Relaxed structures from a DFT study of N on O's site in a stack of monoclinic HfO2(001) between TaN(001) electrodes

They can include metastable forms and reference structures, such as a clean host or a free molecule. Learned potentials proposed many of the starting structures, and made any amorphous part.

A periodic cell (Hf60N65O120Ta65), relaxed in r2SCAN:
310
Lattice="11.465 0 0 0.1213 11.555 0 -0.4724 -0.1275 27.6599" pbc="T T T"
N 3.837 3.548 0.001
Ta 5.289 8.221 0
N 7.355 8.989 0.023
Ta 2.643 10.181 0.036
Ta 6.715 11.189 0.004
Ta 11.341 0.09 0.079
Ta 8.775 2.32 0.052
Ta 1.737 3.214 0.101
Ta 5.942 3.788 0.109
Ta 10.228 4.671 0.141
Ta 7.601 6.762 0.057
Ta 0.95 7.427 0.145
Ta 9.681 9.303 0.12
N 9.238 11.498 0.106
N 8.08 4.415 0.173
N 0.942 5.215 0.154
Ta 3.139 5.747 0.234
N 3.078 7.946 0.234
Ta 6.173 1.661 1.977
Ta 5.785 6.402 2.038
Ta 9.939 7.322 2.047
Ta 0.277 9.734 2.041
Ta 4.588 10.725 2.042
Ta 2.126 0.682 2.139
Ta 10.67 2.657 2.065
N 6.887 11.082 2.142
Ta 9.223 0.038 2.221
N 11.368 0.487 2.167
N 8.375 2.019 2.183
N 1.443 3.011 2.204
Ta 3.588 3.704 2.193
N 5.973 3.971 2.225
N 10.336 4.963 2.227
N 7.944 6.593 2.175
N 5.12 8.522 2.17
Ta 7.364 8.812 2.214
N 2.459 9.97 2.194
N 4.082 1.45 2.303
Ta 8.196 4.186 2.341
Ta 1.13 5.278 2.308
N 3.862 5.821 2.256
N 0.574 7.538 2.322
Ta 2.745 7.684 2.272
N 9.489 9.478 2.319
N 4.623 10.479 4.234
N 1.925 0.973 4.312
N 6.334 1.785 4.291
N 10.906 2.576 4.314
N 3.906 3.516 4.336
Ta 6.184 3.912 4.345
Ta 10.104 4.515 4.296
N 8.046 4.987 4.289
Ta 7.768 6.997 4.305
N 7.44 9.226 4.278
N 0.424 9.738 4.263
Ta 2.528 10.346 4.338
N 8.746 0.015 4.405
Ta 11.106 0.412 4.366
Ta 8.535 2.162 4.388
Ta 1.694 3.272 4.358
N 0.621 5.147 4.358
Ta 3.341 5.772 4.377
N 5.589 6.211 4.35
N 9.976 7.278 4.357
N 2.976 8.022 4.404
Ta 5.333 8.383 4.357
Ta 9.726 9.583 4.428
Ta 6.663 11.197 4.422
Ta 4.206 1.185 4.505
Ta 0.747 7.3 4.481
Ta 8.156 4.285 6.277
N 10.336 4.651 6.412
N 7.99 6.634 6.443
Ta 7.249 8.76 6.358
N 0.17 0.643 6.462
Ta 2.279 0.8 6.501
Ta 10.55 2.445 6.516
N 1.446 3.024 6.481
Ta 3.574 3.845 6.486
N 5.963 4.03 6.512
Ta 1.024 5.186 6.452
N 3.771 5.983 6.527
Ta 2.684 7.795 6.519
N 0.563 7.976 6.515
N 4.973 8.468 6.488
N 9.462 9.254 6.538
Ta 0.123 10.033 6.452
N 2.445 10.11 6.461
Ta 4.705 10.634 6.484
N 6.982 10.968 6.517
Ta 8.948 0.005 6.603
Ta 6.266 1.6 6.6
N 4.166 1.854 6.595
N 8.341 2.187 6.621
Ta 5.785 6.335 6.616
Ta 10.108 6.91 6.573
Ta 11.141 0.486 8.524
N 8.134 4.407 8.491
Ta 10.194 4.896 8.509
Ta 3.006 5.832 8.527
Ta 0.602 7.216 8.542
Ta 2.123 10.348 8.549
Ta 4.295 0.903 8.597
Ta 1.9 3.15 8.576
N 3.847 3.807 8.627
Ta 6.008 4.176 8.625
Ta 7.662 6.575 8.602
Ta 5.398 8.354 8.559
N 7.378 8.835 8.567
Ta 9.567 9.565 8.591
N 0.129 9.766 8.627
N 4.719 10.357 8.593
Ta 6.873 11.096 8.632
N 2.034 0.984 8.663
Ta 8.458 1.953 8.73
N 2.647 8.112 8.736
N 10.534 2.688 8.75
N 0.933 5.047 8.786
N 9.875 7.088 8.774
N 6.277 1.789 8.892
N 5.432 6.208 8.907
N 8.946 -0.018 8.977
O -0.03 1.144 10.604
O 10.017 4.88 10.579
O 5.134 8.231 10.616
O 9.424 8.988 10.628
O 1.739 10.153 10.638
O 4.167 0.001 10.713
O 2.335 3.026 10.674
O 6.343 4.217 10.746
O 3.201 6.148 10.693
O 6.856 10.736 10.671
O 0.416 7.366 10.802
Hf 2.286 8.132 10.806
O 7.675 6.674 10.854
Hf 9.785 6.875 10.893
Hf 10.529 2.982 10.979
Hf 5.691 6.197 11.117
Hf 3.456 1.598 11.534
Hf 5.122 9.982 11.633
Hf 7.196 2.624 11.678
Hf 8.437 10.198 11.802
Hf 2.516 4.648 11.89
Hf 0.581 11.3 11.886
O 5.258 2.156 12.188
O 0.559 4.284 12.239
O 3.362 9.012 12.315
O 10.037 11.226 12.307
O 9.201 2.829 12.626
O 4.479 5.027 12.699
O 2.209 0.453 12.752
O 6.794 9.65 12.936
O 7.601 0.637 13.022
O 9.9 5.662 13.148
O 5.693 7.199 13.063
O 3.007 2.96 13.2
O 0.835 9.654 13.172
O 9.152 8.526 13.298
O 2.19 6.061 13.423
O -0.02 1.287 13.498
O 6.943 3.694 13.453
O 4.659 10.843 13.499
Hf 9.445 1.014 13.961
Hf 4.948 3.295 14.001
Hf 0.262 5.431 13.963
Hf 2.745 10.101 13.994
Hf 7.252 7.94 14.12
Hf 8.699 4.367 14.297
Hf 4.077 6.535 14.28
Hf 1.662 1.896 14.441
Hf 10.832 8.996 14.428
Hf 6.413 11.282 14.453
O 7.773 6.122 14.783
O 3.274 8.367 14.83
O 5.445 1.539 14.878
O 0.812 3.729 14.867
O 10.051 10.789 14.892
O 0.265 7.237 15.151
O 9.519 2.611 15.327
O 4.98 4.926 15.327
O 2.608 0.248 15.379
O 7.297 9.554 15.437
O 7.953 0.558 15.686
O 3.435 2.828 15.732
O 10.316 5.083 15.682
O 5.775 7.47 15.684
O 1.221 9.731 15.677
O 2.94 6.194 16.101
O 7.547 3.965 16.158
O 9.83 8.59 16.229
O 5.307 10.886 16.222
O 0.646 1.611 16.258
Hf 6.621 5.744 16.612
Hf 2.088 8.037 16.561
Hf 4.293 1.158 16.665
Hf 11.187 3.419 16.66
Hf 8.957 10.448 16.682
Hf 8.004 2.2 17.035
Hf 3.449 4.468 17.041
Hf 10.325 6.753 16.97
Hf 1.271 11.354 17.044
Hf 5.809 9.089 17.06
O 8.341 6.432 17.414
O 3.797 8.718 17.431
O 10.724 11.121 17.418
O 6.032 1.796 17.506
O 1.468 4.081 17.48
O 0.753 7.023 17.858
O 3.017 0.111 18.005
O 9.904 2.398 18.021
O 5.351 4.736 17.992
O 7.684 9.367 17.997
O 1.527 9.475 18.228
O 8.317 0.286 18.292
O 10.645 4.851 18.285
O 6.099 7.187 18.33
O 3.779 2.587 18.375
O 3.084 5.529 18.827
O 0.777 0.826 18.948
O 7.652 3.215 18.878
O 9.986 7.664 18.856
O 5.421 10.15 18.865
Hf 3.413 9.79 19.211
Hf 10.237 0.519 19.27
Hf 5.656 2.865 19.329
Hf 1.068 5.181 19.258
Hf 7.987 7.437 19.265
Hf 0.249 8.45 19.576
Hf 7.152 10.842 19.644
Hf 2.483 1.622 19.738
Hf 9.409 3.849 19.693
Hf 4.811 6.149 19.699
O 10.577 10.131 19.845
O 8.467 5.638 20.108
O 3.975 7.996 20.076
O 6.21 1.136 20.221
O 1.581 3.452 20.193
O 1.222 6.838 20.463
O 8.001 9.129 20.519
O 3.401 -0.092 20.599
O 10.293 2.171 20.675
O 5.709 4.485 20.655
O 1.951 9.391 20.75
O 8.721 0.118 20.884
O 10.996 4.766 20.902
O 6.521 7.005 21.014
O 4.198 2.47 21.075
O 3.632 5.778 21.491
O 10.709 8.112 21.512
O 6.112 10.56 21.496
O 1.526 1.35 21.562
O 8.262 3.448 21.617
Hf 2.738 7.633 21.775
Hf 9.727 9.856 21.779
Hf 0.434 3.087 21.946
Hf 7.369 5.249 21.91
Hf 5.107 0.826 22.047
O 0.035 10.911 22.107
Hf 2.126 10.999 22.128
Hf 6.444 8.746 22.177
Hf 8.711 1.584 22.293
Hf 4.184 4.138 22.512
Hf 10.787 6.281 22.466
O 4.504 8.186 22.748
O 8.858 6.014 22.982
O 8.309 8.908 22.996
O 6.823 1.375 23.094
O 2.238 3.446 23.063
O 1.472 6.704 23.186
O 2.265 9.128 23.247
O 3.997 11.175 23.192
O 5.899 5.036 23.291
O 10.448 2.013 23.363
O -0.032 4.514 23.385
O 9.16 11.306 23.447
O 4.515 2.218 23.738
Hf -0.392 -0.045 24.076
O 1.577 0.437 24.054
O 6.147 9.446 24.098
O 10.788 7.075 24.335
O 3.566 5.083 24.374
Hf 4.083 9.387 24.418
O 11.113 9.614 24.375
Hf 1.567 5.03 24.571
Hf 1.028 8.279 24.71
Hf 7.958 10.108 24.667
Hf 2.717 1.879 24.751
Hf 6.113 1.833 25.233
Hf 5.294 5.786 25.35
O 1.216 3.132 25.527
Hf 9.201 6.685 25.487
O 8.207 2.224 25.558
Hf 10.183 2.724 25.55
O 7.204 6.407 25.571
O 4.555 7.769 25.556
O 6.746 11.388 25.622
O 5.712 3.781 25.718
O 9.833 4.727 25.68
O 8.909 8.805 25.729
O 2.38 9.535 25.665
O 10.628 0.641 25.817
O 1.448 6.568 25.899
N -0.015 9.38 27.402
N 6.076 1.633 27.465
N 4.998 5.847 27.514
N 4.291 10.397 27.476
N 1.534 0.759 27.618
Ta 3.783 1.165 27.597
N 10.536 2.481 27.598
N 9.464 6.838 27.572
